Relaxed structures: Fm-3m Ag(100) on P212121 As2O5(100)

9 cells of Ag(100) on 1 of As2O5(100), with [01-1] along [010]; the film is strained by −0.1% and −2.1% in the plane and +1.5% along its normal. The learned potential PET-MAD placed the film on the substrate, for up to three pairs of terminations. DFT then relaxed up to 6 Å on each side of the interface, with the rest of the substrate held and the rest of the film rigid, and the same atoms of each slab alone.

The interface (54 Ag, 32 As and 80 O atoms), relaxed in r2SCAN+rVV10:
166
Lattice="8.477 0 0 0 8.6553 0 0 0 44.8" pbc="T T F"
O 7.46 2.212 6.835
O 1.593 1.236 7.73
O 4.351 1.168 7.782
O 1.888 8.498 7.93
As 8.322 1.661 8.07
As 5.561 5.019 8.102
O 4.284 3.909 8.698
O 8.014 0.108 8.796
As 4.475 2.191 9.007
O 4.971 6.494 9.056
O 6.882 4.634 9.178
O 0.086 2.736 9.403
As 1.028 7.979 9.429
O 6.08 2.087 9.668
O 2.28 6.628 9.683
O 8.324 6.819 10.014
O 3.3 2.152 10.289
As 3.882 6.777 10.305
As 7.144 3.337 10.393
O 1.429 0.397 10.673
O 4.11 8.427 10.652
O 8.43 4.377 11.268
O 5.777 3.91 11.438
As 2.971 0.901 11.542
As 8.202 6.02 11.521
O 7.524 2.022 11.62
O 4.021 5.786 11.663
O 6.591 6.431 11.878
O 1.916 2.174 12.347
O 4.447 1.439 12.46
O 0.958 6.446 12.564
As 0.282 1.867 12.739
As 5.522 5.154 12.677
O 2.687 8.304 12.817
O 0.039 0.206 13.019
O 4.277 4.122 13.502
O 6.922 4.696 13.711
As 4.519 2.456 13.801
As 1.291 7.803 13.83
O 5.162 6.545 13.887
O 0.182 2.88 14.071
O 6.151 2.177 14.221
O 2.326 6.505 14.618
O 8.294 7.207 14.768
O 3.315 2.217 14.952
As 7.186 3.476 15.009
As 3.958 6.784 15.038
O 1.555 0.368 15.127
O 4.2 8.449 15.336
O 8.438 4.534 15.82
O 5.794 3.959 16.029
As 2.948 0.852 16.147
As 8.197 6.199 16.119
O 7.553 2.111 16.205
O 4.056 5.776 16.389
O 6.565 6.478 16.538
O 1.912 2.151 16.935
O 4.421 1.448 17.085
As 5.529 5.18 17.327
O 0.924 6.438 17.269
As 0.28 1.872 17.355
O 2.683 8.287 17.445
O 0.039 0.206 17.654
O 4.277 4.122 18.137
O 6.922 4.696 18.346
As 4.519 2.456 18.436
O 5.162 6.545 18.522
As 1.291 7.803 18.465
O 0.182 2.88 18.706
O 6.151 2.177 18.856
O 2.326 6.505 19.253
O 8.294 7.207 19.403
O 3.315 2.217 19.587
As 7.186 3.476 19.644
As 3.958 6.784 19.673
O 1.555 0.368 19.763
O 4.2 8.449 19.972
O 8.426 4.53 20.448
O 5.815 3.967 20.698
As 8.196 6.189 20.731
As 2.948 0.84 20.775
O 7.566 2.137 20.874
O 4.066 5.775 21.014
O 6.595 6.482 21.23
O 1.915 2.132 21.595
O 4.424 1.428 21.711
O 0.991 6.383 21.798
As 0.291 1.797 21.981
As 5.516 5.201 21.994
O 2.716 8.265 22.054
O 0.08 0.137 22.159
O 4.3 4.085 22.792
As 4.628 2.43 23.033
As 1.314 7.709 23.011
O 6.899 4.711 23.071
O 5.1 6.514 23.204
O 6.238 2.166 23.413
O 0.221 2.633 23.47
O 2.337 6.444 23.812
O 8.306 7.198 23.895
O 1.576 0.324 24.294
As 7.345 3.495 24.255
O 3.599 2.142 24.356
As 3.927 6.514 24.445
O 0.183 4.606 24.865
O 4.151 8.173 24.984
As 2.894 0.777 25.309
As 8.299 6.239 25.305
O 4.059 5.412 25.649
O 6.784 3.086 25.771
O 6.782 6.397 25.972
O 1.074 6.65 26.354
Ag 2.786 4.857 27.638
Ag 5.649 4.891 27.579
Ag 5.576 2.014 27.67
Ag 8.396 2.092 27.725
Ag 5.618 7.821 27.696
Ag 2.735 1.99 27.77
Ag 8.464 4.876 27.898
Ag 2.796 7.768 27.867
Ag 8.413 7.964 27.904
Ag 4.202 3.479 29.691
Ag 4.22 6.301 29.728
Ag 1.361 0.628 29.835
Ag 4.211 0.583 29.755
Ag 6.986 0.639 29.784
Ag 1.395 3.471 29.782
Ag 6.976 3.495 29.768
Ag 1.386 6.347 29.829
Ag 6.996 6.367 29.777
Ag 2.789 2.038 31.837
Ag 5.594 2.041 31.835
Ag 8.415 2.056 31.85
Ag 2.79 4.909 31.841
Ag 5.591 4.919 31.837
Ag 8.424 4.92 31.835
Ag 2.788 7.8 31.837
Ag 5.597 7.801 31.835
Ag 8.416 7.809 31.838
Ag 1.362 0.594 33.908
Ag 4.187 0.594 33.908
Ag 7.013 0.594 33.908
Ag 1.362 3.479 33.908
Ag 4.187 3.479 33.908
Ag 7.013 3.479 33.908
Ag 1.362 6.364 33.908
Ag 4.187 6.364 33.908
Ag 7.013 6.364 33.908
Ag 2.77 2.033 35.987
Ag 5.596 2.033 35.987
Ag 8.421 2.033 35.987
Ag 2.77 4.918 35.987
Ag 5.596 4.918 35.987
Ag 8.421 4.918 35.987
Ag 2.77 7.803 35.987
Ag 5.596 7.803 35.987
Ag 8.421 7.803 35.987
Ag 1.356 0.592 38.028
Ag 4.182 0.592 38.028
Ag 7.008 0.592 38.028
Ag 1.356 3.477 38.028
Ag 4.182 3.477 38.028
Ag 7.008 3.477 38.028
Ag 1.356 6.363 38.028
Ag 4.182 6.363 38.028
Ag 7.008 6.363 38.028

The strained slab of Fm-3m Ag(100) alone (54 Ag atoms), relaxed in r2SCAN+rVV10:
54
Lattice="8.477 0 0 0 8.6553 0 0 0 24" pbc="T T F"
Ag 2.751 2.024 6.878
Ag 5.577 2.024 6.878
Ag 8.403 2.024 6.878
Ag 2.751 4.909 6.878
Ag 5.577 4.909 6.878
Ag 8.403 4.909 6.878
Ag 2.751 7.794 6.878
Ag 5.577 7.794 6.878
Ag 8.403 7.794 6.878
Ag 1.339 0.581 8.892
Ag 4.165 0.581 8.892
Ag 6.99 0.581 8.892
Ag 1.339 3.466 8.892
Ag 4.165 3.466 8.892
Ag 6.99 3.466 8.892
Ag 1.339 6.351 8.892
Ag 4.165 6.351 8.892
Ag 6.99 6.351 8.892
Ag 2.752 2.023 10.951
Ag 5.578 2.023 10.951
Ag 8.403 2.023 10.951
Ag 2.752 4.909 10.951
Ag 5.578 4.909 10.951
Ag 8.403 4.909 10.951
Ag 2.752 7.794 10.951
Ag 5.578 7.794 10.951
Ag 8.403 7.794 10.951
Ag 1.34 0.581 13.037
Ag 4.165 0.581 13.037
Ag 6.991 0.581 13.037
Ag 1.34 3.466 13.037
Ag 4.165 3.466 13.037
Ag 6.991 3.466 13.037
Ag 1.34 6.351 13.037
Ag 4.165 6.351 13.037
Ag 6.991 6.351 13.037
Ag 2.748 2.021 15.116
Ag 5.574 2.021 15.116
Ag 8.4 2.021 15.116
Ag 2.748 4.906 15.116
Ag 5.574 4.906 15.116
Ag 8.4 4.906 15.116
Ag 2.748 7.791 15.116
Ag 5.574 7.791 15.116
Ag 8.4 7.791 15.116
Ag 1.335 0.58 17.156
Ag 4.16 0.58 17.156
Ag 6.986 0.58 17.156
Ag 1.335 3.465 17.156
Ag 4.16 3.465 17.156
Ag 6.986 3.465 17.156
Ag 1.335 6.35 17.156
Ag 4.16 6.35 17.156
Ag 6.986 6.35 17.156

The interface (54 Ag, 32 As and 80 O atoms), relaxed in r2SCAN+rVV10:
166
Lattice="8.477 0 0 0 8.6553 0 0 0 44.8" pbc="T T F"
O 7.435 2.002 6.536
As 2.834 0.745 6.731
O 1.712 1.996 7.334
O 4.303 1.399 7.568
As 0.009 1.765 7.719
O 2.445 8.08 7.875
O 0.004 0.091 8.229
O 4.939 3.959 8.719
O 6.372 4.115 8.694
O 5.036 6.598 8.817
As 4.605 2.241 9.014
O 0.029 2.788 9.104
As 1.27 7.916 9.191
O 6.098 1.767 9.625
O 2.282 6.561 9.809
O 8.32 7.013 9.791
As 4.028 6.773 10.049
O 3.285 2.226 10.059
As 7.109 3.267 10.179
O 1.482 0.466 10.381
O 4.093 8.481 10.449
O 8.382 4.468 10.813
As 8.205 6.095 11.236
As 2.973 0.867 11.35
O 5.803 3.841 11.268
O 7.619 2.04 11.395
O 4.104 5.807 11.476
O 6.595 6.437 11.65
O 1.949 2.167 12.147
O 4.442 1.444 12.252
O 0.915 6.415 12.373
As 5.521 5.169 12.459
As 0.323 1.861 12.557
O 2.675 8.29 12.616
O 0.039 0.206 12.816
O 4.277 4.122 13.299
O 6.922 4.696 13.508
As 4.519 2.456 13.598
As 1.291 7.803 13.627
O 5.162 6.545 13.684
O 0.182 2.88 13.868
O 6.151 2.177 14.018
O 2.326 6.505 14.415
O 8.294 7.207 14.565
O 3.315 2.217 14.749
As 7.186 3.476 14.806
As 3.958 6.784 14.835
O 1.555 0.368 14.925
O 4.2 8.449 15.133
O 8.438 4.534 15.617
O 5.794 3.959 15.826
As 2.948 0.852 15.944
As 8.197 6.199 15.916
O 7.553 2.111 16.002
O 4.056 5.776 16.186
O 6.565 6.478 16.335
O 1.912 2.151 16.733
O 4.421 1.448 16.882
As 5.529 5.18 17.124
O 0.924 6.438 17.066
As 0.28 1.872 17.152
O 2.683 8.287 17.242
O 0.039 0.206 17.451
O 4.277 4.122 17.934
O 6.922 4.696 18.143
As 4.519 2.456 18.233
O 5.162 6.545 18.319
As 1.291 7.803 18.262
O 0.182 2.88 18.503
O 6.151 2.177 18.653
O 2.326 6.505 19.05
O 8.294 7.207 19.2
O 3.315 2.217 19.384
As 7.186 3.476 19.441
As 3.958 6.784 19.47
O 1.555 0.368 19.56
O 4.2 8.449 19.769
O 8.416 4.546 20.262
O 5.816 3.949 20.481
As 2.952 0.816 20.605
O 7.563 2.124 20.65
As 8.19 6.213 20.56
O 4.019 5.728 20.772
O 6.542 6.475 20.948
O 1.887 2.086 21.393
O 4.376 1.425 21.581
As 0.273 1.706 21.74
As 5.465 5.201 21.714
O 0.867 6.37 21.767
O 2.663 8.164 21.785
O 8.446 0.074 21.973
O 4.331 4.076 22.539
O 6.901 4.825 22.824
O 5.068 6.571 22.925
As 1.307 7.799 22.934
As 4.524 2.408 22.956
O 6.266 2.208 23.085
O 0.227 2.657 23.194
O 2.312 6.419 23.727
As 7.298 3.484 23.786
O 8.231 7.147 23.896
O 1.564 0.357 24.046
As 3.939 6.591 24.193
O 3.751 2.166 24.355
O 0.085 4.432 24.757
O 4.121 5.042 25.004
As 8.263 6.076 25.163
O 6.348 3.338 25.296
O 4.275 7.756 25.311
O 6.55 6.077 25.623
Ag 2.72 0.766 25.892
As 5.486 4.697 26.049
O 0.607 6.492 26.544
Ag 4.216 7.723 27.782
Ag 4.26 1.933 27.942
Ag 7.12 1.934 28.005
Ag 1.434 1.981 27.973
Ag 1.521 4.883 27.99
Ag 7.275 7.706 27.959
Ag 4.295 4.822 28.249
Ag 7.206 4.787 28.254
Ag 2.875 0.469 29.917
Ag 5.706 0.46 29.913
Ag 0.095 0.476 29.981
Ag 2.866 3.367 30.036
Ag 2.891 6.354 29.999
Ag 5.739 6.36 30.026
Ag 0.11 3.348 30.068
Ag 5.721 3.305 30.092
Ag 0.128 6.32 30.066
Ag 1.494 1.93 32.078
Ag 4.306 1.917 32.068
Ag 7.143 1.916 32.094
Ag 1.5 4.837 32.09
Ag 4.324 4.837 32.07
Ag 7.14 4.832 32.074
Ag 1.504 7.734 32.074
Ag 4.322 7.74 32.074
Ag 7.144 7.735 32.083
Ag 0.081 0.503 34.148
Ag 2.907 0.503 34.148
Ag 5.733 0.503 34.148
Ag 0.081 3.389 34.148
Ag 2.907 3.389 34.148
Ag 5.733 3.389 34.148
Ag 0.081 6.274 34.148
Ag 2.907 6.274 34.148
Ag 5.733 6.274 34.148
Ag 1.49 1.943 36.227
Ag 4.316 1.943 36.227
Ag 7.141 1.943 36.227
Ag 1.49 4.828 36.227
Ag 4.316 4.828 36.227
Ag 7.141 4.828 36.227
Ag 1.49 7.713 36.227
Ag 4.316 7.713 36.227
Ag 7.141 7.713 36.227
Ag 0.076 0.502 38.267
Ag 2.902 0.502 38.267
Ag 5.727 0.502 38.267
Ag 0.076 3.387 38.267
Ag 2.902 3.387 38.267
Ag 5.727 3.387 38.267
Ag 0.076 6.272 38.267
Ag 2.902 6.272 38.267
Ag 5.727 6.272 38.267

The slab of P212121 As2O5(100) alone (32 As and 80 O atoms), relaxed in r2SCAN+rVV10:
112
Lattice="8.477 0 0 0 8.6553 0 0 0 33.6" pbc="T T F"
O 7.435 2.002 6.746
As 2.834 0.745 6.941
O 1.712 1.996 7.544
O 4.303 1.399 7.778
As 0.009 1.765 7.929
O 2.445 8.08 8.085
O 0.004 0.091 8.438
O 4.939 3.959 8.928
O 6.372 4.115 8.903
O 5.036 6.598 9.027
As 4.605 2.241 9.224
O 0.029 2.788 9.314
As 1.27 7.916 9.401
O 6.098 1.767 9.835
O 2.282 6.561 10.018
O 8.32 7.013 10.001
O 3.285 2.226 10.268
As 4.028 6.773 10.259
As 7.109 3.267 10.389
O 1.482 0.466 10.591
O 4.093 8.481 10.659
O 8.382 4.468 11.023
As 8.205 6.095 11.446
O 5.803 3.841 11.478
As 2.973 0.867 11.559
O 7.619 2.04 11.604
O 4.104 5.807 11.686
O 6.595 6.437 11.86
O 1.949 2.167 12.357
O 4.442 1.444 12.462
O 0.915 6.415 12.583
As 5.521 5.169 12.669
As 0.323 1.861 12.767
O 2.675 8.29 12.825
O 0.039 0.206 13.026
O 4.277 4.122 13.509
O 6.922 4.696 13.718
As 4.519 2.456 13.808
As 1.291 7.803 13.837
O 5.162 6.545 13.894
O 0.182 2.88 14.078
O 6.151 2.177 14.228
O 2.326 6.505 14.625
O 8.294 7.207 14.775
O 3.315 2.217 14.959
As 7.186 3.476 15.016
As 3.958 6.784 15.045
O 1.555 0.368 15.134
O 4.2 8.449 15.343
O 8.438 4.534 15.827
O 5.794 3.959 16.036
As 8.197 6.199 16.126
As 2.948 0.852 16.154
O 7.553 2.111 16.212
O 4.056 5.776 16.395
O 6.565 6.478 16.545
O 1.912 2.151 16.942
O 4.421 1.448 17.092
As 5.529 5.18 17.334
O 0.924 6.438 17.276
As 0.28 1.872 17.362
O 2.683 8.287 17.452
O 0.039 0.206 17.661
O 4.277 4.122 18.144
As 4.519 2.456 18.443
O 6.922 4.696 18.353
O 5.162 6.545 18.529
As 1.291 7.803 18.472
O 0.182 2.88 18.713
O 6.151 2.177 18.863
O 2.326 6.505 19.26
O 8.294 7.207 19.41
O 3.315 2.217 19.594
As 7.186 3.476 19.651
As 3.958 6.784 19.68
O 1.555 0.368 19.77
O 4.2 8.449 19.979
O 8.433 4.533 20.456
O 5.774 3.946 20.645
As 8.152 6.191 20.742
As 2.968 0.874 20.791
O 7.54 2.106 20.882
O 3.994 5.739 21.005
O 6.522 6.446 21.102
O 1.86 2.174 21.526
O 4.402 1.5 21.724
As 5.439 5.144 21.942
O 0.875 6.38 21.928
As 0.274 1.805 21.986
O 2.695 8.295 22.079
O 0.08 0.173 22.38
O 4.336 4.038 22.859
O 6.956 4.752 22.869
O 5.194 6.507 23.116
As 1.361 7.682 23.079
As 4.424 2.303 23.259
O 0.132 2.691 23.449
O 6.198 2.192 23.492
O 2.479 6.522 23.892
As 7.187 3.591 24.085
O 2.221 1.603 24.196
O 0.034 7.258 24.236
As 4.109 6.924 24.351
O 1.989 0.429 24.56
O 4.402 8.456 24.799
O 0.021 4.474 24.966
O 6.07 3.736 25.438
O 4.241 5.734 25.614
As 0.017 6.118 25.55
O 6.792 6.364 25.91
As 5.646 5.137 26.516
O 1.049 6.339 26.753

The interface (54 Ag, 32 As and 80 O atoms), relaxed in r2SCAN+rVV10:
166
Lattice="8.477 0 0 0 8.6553 0 0 0 46.08" pbc="T T F"
O 8.243 7.532 7.088
As 7.152 3.604 7.413
O 8.374 4.795 7.921
As 8.109 6.497 8.297
O 7.863 2.22 8.361
O 5.812 4.053 8.501
O 6.463 6.48 8.913
O 4.455 1.481 9.316
O 2.019 0.059 9.48
O 1.855 1.462 9.625
O 0.737 6.538 9.619
As 0.133 1.795 9.823
As 5.693 5.181 9.868
O 8.089 0.258 10.283
O 4.339 4.175 10.488
As 4.524 2.396 10.629
O 4.891 6.612 10.625
As 1.076 7.853 10.832
O 6.987 4.863 10.918
O 0.18 3.012 10.992
O 6.204 2.307 11.145
O 2.277 6.564 11.465
O 8.23 7.183 11.849
O 3.416 2.224 11.931
As 3.874 6.798 11.975
O 1.51 0.391 12.128
As 7.193 3.47 12.077
O 4.178 8.437 12.285
O 8.459 4.493 12.915
As 2.953 0.875 13.106
O 5.804 3.92 13.091
O 7.585 2.065 13.171
As 8.188 6.153 13.17
O 4.058 5.778 13.294
O 6.565 6.478 13.537
O 1.912 2.151 13.934
O 4.421 1.448 14.084
As 5.529 5.18 14.326
O 0.924 6.438 14.268
As 0.28 1.872 14.354
O 2.683 8.287 14.444
O 0.039 0.206 14.653
O 4.277 4.122 15.136
O 6.922 4.696 15.345
As 4.519 2.456 15.435
O 5.162 6.545 15.521
As 1.291 7.803 15.464
O 0.182 2.88 15.705
O 6.151 2.177 15.855
O 2.326 6.505 16.252
O 8.294 7.207 16.402
O 3.315 2.217 16.586
As 7.186 3.476 16.643
As 3.958 6.784 16.672
O 1.555 0.368 16.762
O 4.2 8.449 16.971
O 8.438 4.534 17.454
O 5.794 3.959 17.663
As 2.948 0.852 17.781
O 7.553 2.111 17.839
As 8.197 6.199 17.753
O 4.056 5.776 18.023
O 6.565 6.478 18.172
O 1.912 2.151 18.57
O 4.421 1.448 18.719
O 0.924 6.438 18.903
As 0.28 1.872 18.989
As 5.529 5.18 18.961
O 2.683 8.287 19.079
O 0.039 0.206 19.288
O 4.277 4.122 19.771
O 6.922 4.696 19.98
As 4.519 2.456 20.07
As 1.291 7.803 20.099
O 5.162 6.545 20.156
O 0.182 2.88 20.34
O 6.151 2.177 20.49
O 2.332 6.53 20.915
O 8.304 7.241 21.072
O 3.313 2.259 21.213
As 7.16 3.47 21.296
As 3.972 6.793 21.319
O 1.568 0.376 21.37
O 4.198 8.468 21.604
O 8.399 4.576 22.062
O 5.721 3.987 22.212
As 8.02 6.2 22.344
As 2.94 0.918 22.364
O 7.517 2.167 22.553
O 4.003 5.78 22.672
O 6.421 6.537 22.702
O 1.835 2.121 23.149
O 4.376 1.466 23.405
As 5.498 5.133 23.601
As 0.223 1.885 23.73
O 0.586 6.338 23.711
O 2.701 8.272 23.667
O 0.028 0.122 23.761
O 4.175 4.095 24.44
O 6.803 4.691 24.543
As 1.293 7.74 24.455
As 4.385 2.441 24.8
O 5.065 6.637 24.8
O 0.118 2.539 25.212
O 2.218 6.426 25.381
O 2.845 2.16 25.592
O 5.572 2.048 25.87
As 3.822 6.728 25.889
O 1.123 8.589 26.029
O 3.842 8.419 26.385
Ag 7.112 3.702 26.541
As 2.46 0.879 26.723
O 4.074 5.892 27.31
Ag 5.787 1.926 28.511
Ag 0.012 4.708 28.716
Ag 5.704 4.764 28.693
Ag 2.772 4.662 28.803
Ag 0.015 7.61 28.759
Ag 5.681 7.69 28.773
Ag 2.829 1.865 28.987
Ag 2.822 7.571 28.968
Ag 7.103 0.49 30.679
Ag 7.081 3.28 30.683
Ag 1.381 0.401 30.829
Ag 4.318 0.427 30.805
Ag 1.378 3.284 30.8
Ag 4.302 3.303 30.765
Ag 1.391 6.136 30.812
Ag 4.28 6.146 30.825
Ag 7.069 6.194 30.754
Ag 2.846 1.848 32.833
Ag -0.001 1.857 32.822
Ag 5.68 1.863 32.836
Ag 5.677 4.729 32.833
Ag 8.472 4.738 32.837
Ag 2.845 7.616 32.84
Ag 5.679 7.633 32.844
Ag 8.473 7.617 32.842
Ag 2.84 4.729 32.855
Ag 1.427 0.409 34.907
Ag 4.252 0.409 34.907
Ag 7.078 0.409 34.907
Ag 1.427 3.294 34.907
Ag 4.252 3.294 34.907
Ag 7.078 3.294 34.907
Ag 1.427 6.179 34.907
Ag 4.252 6.179 34.907
Ag 7.078 6.179 34.907
Ag 0.009 1.849 36.986
Ag 2.835 1.849 36.986
Ag 5.661 1.849 36.986
Ag 0.009 4.734 36.986
Ag 2.835 4.734 36.986
Ag 5.661 4.734 36.986
Ag 0.009 7.619 36.986
Ag 2.835 7.619 36.986
Ag 5.661 7.619 36.986
Ag 1.421 0.408 39.026
Ag 4.247 0.408 39.026
Ag 7.073 0.408 39.026
Ag 1.421 3.293 39.026
Ag 4.247 3.293 39.026
Ag 7.073 3.293 39.026
Ag 1.421 6.178 39.026
Ag 4.247 6.178 39.026
Ag 7.073 6.178 39.026
